Relaxed point defects in Mg2Cu3In3Si4S16 (P-4)

Each is one defect in a periodic cell, named by the atoms that it adds and removes. Nearby atoms may have rearranged, and its site needn't be the most stable one. Unless it was free, the lattice is the bulk crystal's, which may come from another functional.

One interstitial S atom (Cu12In12Mg8S65Si16, charge -1, atomic moments summing to 0.7 μB), relaxed in r2SCAN:
113
Lattice="11.3107 0 0 0 11.3107 0 0 0 19.4165" pbc="T T T"
Mg 5.64 5.66 0.049
Mg 8.48 2.812 0.06
Mg 0.016 5.647 0.05
Mg 8.488 8.496 0.061
S 6.876 1.497 1.382
S 1.086 1.744 1.354
S 4.329 4.059 1.36
S 1.325 7.247 1.365
S 4.571 9.566 1.35
S 10.09 9.808 1.387
S 9.892 4.255 1.475
S 7.074 7.054 1.474
Si 5.608 2.795 2.478
Si 11.191 2.953 2.54
Si 5.776 8.358 2.537
Si 0.047 8.512 2.484
S 4.24 1.581 3.595
S 9.89 1.654 3.64
S 6.969 3.995 3.619
S 1.32 4.095 3.645
S 4.336 7.216 3.643
S 9.995 7.312 3.622
S 1.416 9.729 3.597
S 7.077 9.655 3.639
In 0 0.026 4.869
Cu 2.8 2.833 4.902
Cu 2.858 8.476 4.902
In 5.655 11.283 4.867
Cu 8.439 2.834 4.953
In 5.66 5.611 4.965
In 11.306 5.697 4.969
Cu 8.526 8.474 4.955
S 1.604 1.37 6.242
S 7.237 1.35 6.249
S 4.052 9.941 6.242
S 9.728 9.96 6.249
S 4.023 4.26 6.268
S 9.686 4.293 6.256
S 7.277 7.016 6.256
S 1.633 7.051 6.268
Si 2.828 0 7.323
Si 8.483 0 7.327
Si 2.829 5.656 7.346
Si 8.482 5.655 7.359
S 4.203 1.218 8.414
S 9.847 1.224 8.424
S 1.453 4.451 8.446
S 4.205 6.861 8.446
S 9.856 6.872 8.449
S 1.455 10.093 8.415
S 7.118 10.087 8.425
S 7.108 4.441 8.451
Cu 5.658 0.002 9.727
In 2.832 2.82 9.74
In 2.826 8.49 9.741
Cu 11.307 11.309 9.725
In 8.479 2.82 9.76
Cu -0.001 5.66 9.765
Cu 5.655 5.653 9.769
In 8.486 8.49 9.761
S 1.221 1.443 11.043
S 4.433 9.87 11.047
S 6.867 1.443 11.066
S 4.438 4.185 11.072
S 10.102 4.186 11.068
S 1.215 7.128 11.071
S 6.863 7.127 11.072
S 10.099 9.868 11.064
Si 0.01 2.805 12.152
Si 5.652 2.809 12.168
Si 0.001 8.501 12.169
Si 5.644 8.507 12.156
S 9.963 1.586 13.242
S 1.382 4.025 13.228
S 7.03 4.042 13.23
S 4.27 7.285 13.228
S 9.932 7.268 13.229
S 7.001 9.725 13.248
S 4.282 1.595 13.26
S 1.375 9.715 13.254
Cu 8.521 2.841 14.53
In 11.299 5.63 14.532
In 5.665 5.683 14.533
Cu 8.446 8.473 14.533
In 5.633 0.002 14.647
Cu 2.817 2.807 14.576
Cu 2.835 8.502 14.576
In 0.022 11.309 14.635
S 7.331 1.371 15.825
S 4.04 4.331 15.808
S 1.611 6.982 15.811
S 9.645 9.938 15.826
S 1.617 1.382 15.927
S 9.704 4.286 15.878
S 7.264 7.023 15.879
S 4.034 9.925 15.929
Si 2.827 5.656 16.956
Si 8.484 5.655 16.984
Si 8.486 11.309 16.976
Si 2.828 0 17.071
S 4.475 1.595 17.582
S 1.181 9.712 17.596
S 9.778 1.259 18.086
S 1.567 4.365 18.071
S 7.192 4.368 18.069
S 4.089 6.944 18.072
S 9.776 6.94 18.07
S 7.191 10.049 18.085
S 2.825 -0.001 19.2
Mg 5.507 0.075 19.297
Mg 2.918 2.669 19.273
Mg 2.738 8.635 19.28
Mg 0.146 11.236 19.308

In in place of one Mg atom (Cu12In13Mg7S64Si16, charge +1), loosely relaxed in r2SCAN:
112
Lattice="11.3107 0 0 0 11.3107 0 0 0 19.4165" pbc="T T T"
Mg 11.287 5.695 0.029
Mg 2.827 8.483 0.012
Mg 8.482 8.484 0.002
Mg 5.676 11.271 0.028
S 1.279 1.508 1.405
S 6.922 1.551 1.367
S 4.374 4.147 1.407
S 10.041 4.103 1.367
S 1.289 7.199 1.393
S 6.937 7.195 1.384
S 4.364 9.768 1.393
S 10.03 9.771 1.383
Si 5.663 2.802 2.52
Si 11.3 2.851 2.519
Si 0.001 8.488 2.495
Si 5.654 8.478 2.494
S 4.279 1.599 3.585
S 9.955 1.594 3.575
S 1.374 4.056 3.583
S 7.008 4.06 3.576
S 4.288 7.255 3.584
S 9.943 7.262 3.577
S 1.368 9.71 3.584
S 7.021 9.704 3.578
Cu 2.822 2.829 4.898
Cu 8.482 2.826 4.874
In 5.651 5.666 4.942
In 11.307 5.671 4.926
Cu 2.827 8.482 4.884
Cu 8.482 8.483 4.881
In 0.003 11.298 4.941
In 5.658 11.295 4.927
S 1.614 1.378 6.223
S 7.271 1.376 6.208
S 4.039 4.274 6.222
S 9.694 4.277 6.205
S 1.619 7.033 6.218
S 7.277 7.036 6.22
S 4.036 9.931 6.218
S 9.689 9.928 6.22
Si 2.829 0 7.313
Si 8.48 0 7.309
Si 2.825 5.653 7.313
Si 8.486 5.652 7.308
S 4.206 1.217 8.391
S 9.858 1.219 8.386
S 1.448 4.437 8.392
S 7.108 4.434 8.386
S 4.205 6.87 8.391
S 9.862 6.87 8.39
S 1.45 10.094 8.391
S 7.104 10.093 8.391
Cu 11.308 0.002 9.702
In 2.828 2.827 9.707
In 8.483 2.827 9.707
Cu 0.001 5.656 9.707
Cu 5.657 5.651 9.702
In 2.827 8.482 9.706
In 8.484 8.482 9.707
Cu 5.653 11.307 9.707
S 1.217 1.449 11.025
S 6.87 1.451 11.025
S 4.437 4.206 11.025
S 10.094 4.204 11.026
S 1.217 7.108 11.029
S 6.872 7.102 11.024
S 4.437 9.855 11.029
S 10.094 9.862 11.025
Si 0 2.826 12.104
Si 5.654 2.829 12.103
Si 0 8.487 12.106
Si 5.655 8.478 12.105
S 4.274 1.615 13.194
S 9.93 1.619 13.199
S 1.381 4.041 13.194
S 7.035 4.036 13.199
S 4.278 7.27 13.209
S 9.928 7.276 13.196
S 1.377 9.696 13.208
S 7.037 9.689 13.195
In 5.668 0.004 14.47
Cu 2.828 2.829 14.517
Cu 8.483 2.828 14.527
In 5.672 5.659 14.487
In 11.298 5.651 14.472
Cu 2.827 8.482 14.532
Cu 8.482 8.483 14.528
In 11.294 11.307 14.486
S 1.599 1.373 15.832
S 7.255 1.365 15.832
S 4.056 4.283 15.833
S 9.709 4.291 15.832
S 1.592 7.013 15.84
S 7.26 7.023 15.84
S 9.704 9.943 15.839
S 4.062 9.956 15.839
Si 8.478 0 16.921
Si 2.849 5.667 16.893
Si 8.487 5.656 16.921
Si 2.806 11.3 16.893
S 4.148 1.278 18.009
S 9.766 1.291 18.022
S 1.507 4.378 18.01
S 7.198 4.366 18.023
S 4.101 6.925 18.047
S 9.769 6.942 18.033
S 1.554 10.041 18.047
S 7.195 10.025 18.032
In 2.827 2.827 19.414
Mg 8.481 2.828 19.404
Mg 5.691 5.676 19.387
Mg 11.273 11.29 19.384

In in place of one Si atom (Cu12In13Mg8S64Si15, charge -3), loosely relaxed in r2SCAN:
112
Lattice="11.3107 0 0 0 11.3107 0 0 0 19.4165" pbc="T T T"
Mg 8.487 2.84 0.027
Mg 2.802 2.855 0.014
Mg 5.67 5.651 0.018
Mg 2.8 8.511 0.001
Mg 8.514 8.471 0.005
Mg 11.303 0.044 0.116
S 6.882 1.531 1.315
S 1.298 1.607 1.436
S 4.341 4.131 1.373
S 10.036 4.138 1.378
S 1.288 7.187 1.363
S 6.975 7.19 1.369
S 10.044 9.727 1.4
S 4.383 9.778 1.351
Si 5.611 2.807 2.444
Si 5.681 8.49 2.44
Si 11.306 2.886 2.548
Si 0.012 8.438 2.52
S 9.925 1.53 3.46
S 7.01 4.017 3.474
S 4.311 7.236 3.47
S 7.022 9.72 3.536
S 4.268 1.604 3.567
S 9.991 7.222 3.617
S 1.371 9.709 3.564
S 1.257 4.11 3.721
Cu 8.366 2.647 4.704
In 5.665 5.629 4.837
Cu 2.93 8.522 4.756
Cu 8.493 8.492 4.815
Cu 2.815 2.872 4.867
In 5.655 11.306 4.911
In 11.275 11.307 4.911
In 11.212 5.727 5.316
S 9.528 3.993 6.057
S 1.913 7.022 6.126
S 7.292 6.974 6.083
S 1.628 1.355 6.169
S 7.23 1.362 6.196
S 4.151 4.227 6.206
S 4.06 9.906 6.161
S 9.648 9.958 6.174
Si 8.537 5.546 7.112
Si 2.996 5.657 7.308
Si 2.833 11.274 7.256
Si 8.406 11.273 7.346
S 10.224 6.734 7.612
S 4.252 1.165 8.286
S 1.455 10.045 8.305
S 9.823 1.185 8.39
S 1.58 4.486 8.384
S 7.125 4.575 8.384
S 4.32 6.882 8.448
S 7.106 10.04 8.384
Cu 11.218 5.75 9.45
In 2.884 2.753 9.641
In 8.468 2.879 9.637
In 8.678 8.064 9.694
In 2.833 8.476 9.69
Cu 0.025 11.269 9.669
Cu 5.676 11.266 9.662
Cu 5.696 5.7 9.834
S 9.922 4.46 10.819
S 1.404 1.307 10.905
S 1.11 7.176 10.919
S 6.857 1.451 10.976
S 4.455 4.146 11.015
S 4.438 9.833 11.028
S 10.108 9.984 11.115
S 6.747 6.946 11.429
Si 5.651 2.777 12.119
In 0.018 2.931 12.065
Si 11.305 8.599 12.098
Si 5.549 8.431 12.217
S 9.757 1.517 13.293
S 4.261 1.613 13.264
S 7.006 3.948 13.279
S 1.582 4.301 13.331
S 4.087 7.336 13.348
S 9.982 7.343 13.254
S 1.405 9.716 13.277
S 6.947 9.688 13.28
In 5.641 5.707 14.373
In 11.244 0.01 14.465
In 5.636 0.012 14.562
Cu 8.456 2.782 14.635
Cu 2.86 2.903 14.604
In 0.058 5.743 14.552
Cu 8.479 8.515 14.553
Cu 2.728 8.529 14.699
S 1.582 1.385 15.818
S 9.709 4.316 15.832
S 7.249 7.007 15.82
S 4.117 4.363 15.909
S 9.705 9.939 15.905
S 4.025 9.979 15.941
S 7.211 1.359 15.978
S 1.556 7.098 16.05
Si 8.471 5.654 16.914
Si 2.778 0.056 16.955
Si 2.859 5.695 16.979
Si 8.481 11.292 16.984
S 1.554 4.384 18.044
S 9.759 6.93 18.034
S 4.079 1.336 18.05
S 9.763 1.265 18.106
S 7.208 4.378 18.062
S 4.136 6.967 18.112
S 7.198 9.993 18.076
S 1.51 10.107 18.111
Mg 5.621 11.307 19.35
Mg 0.002 5.66 19.401
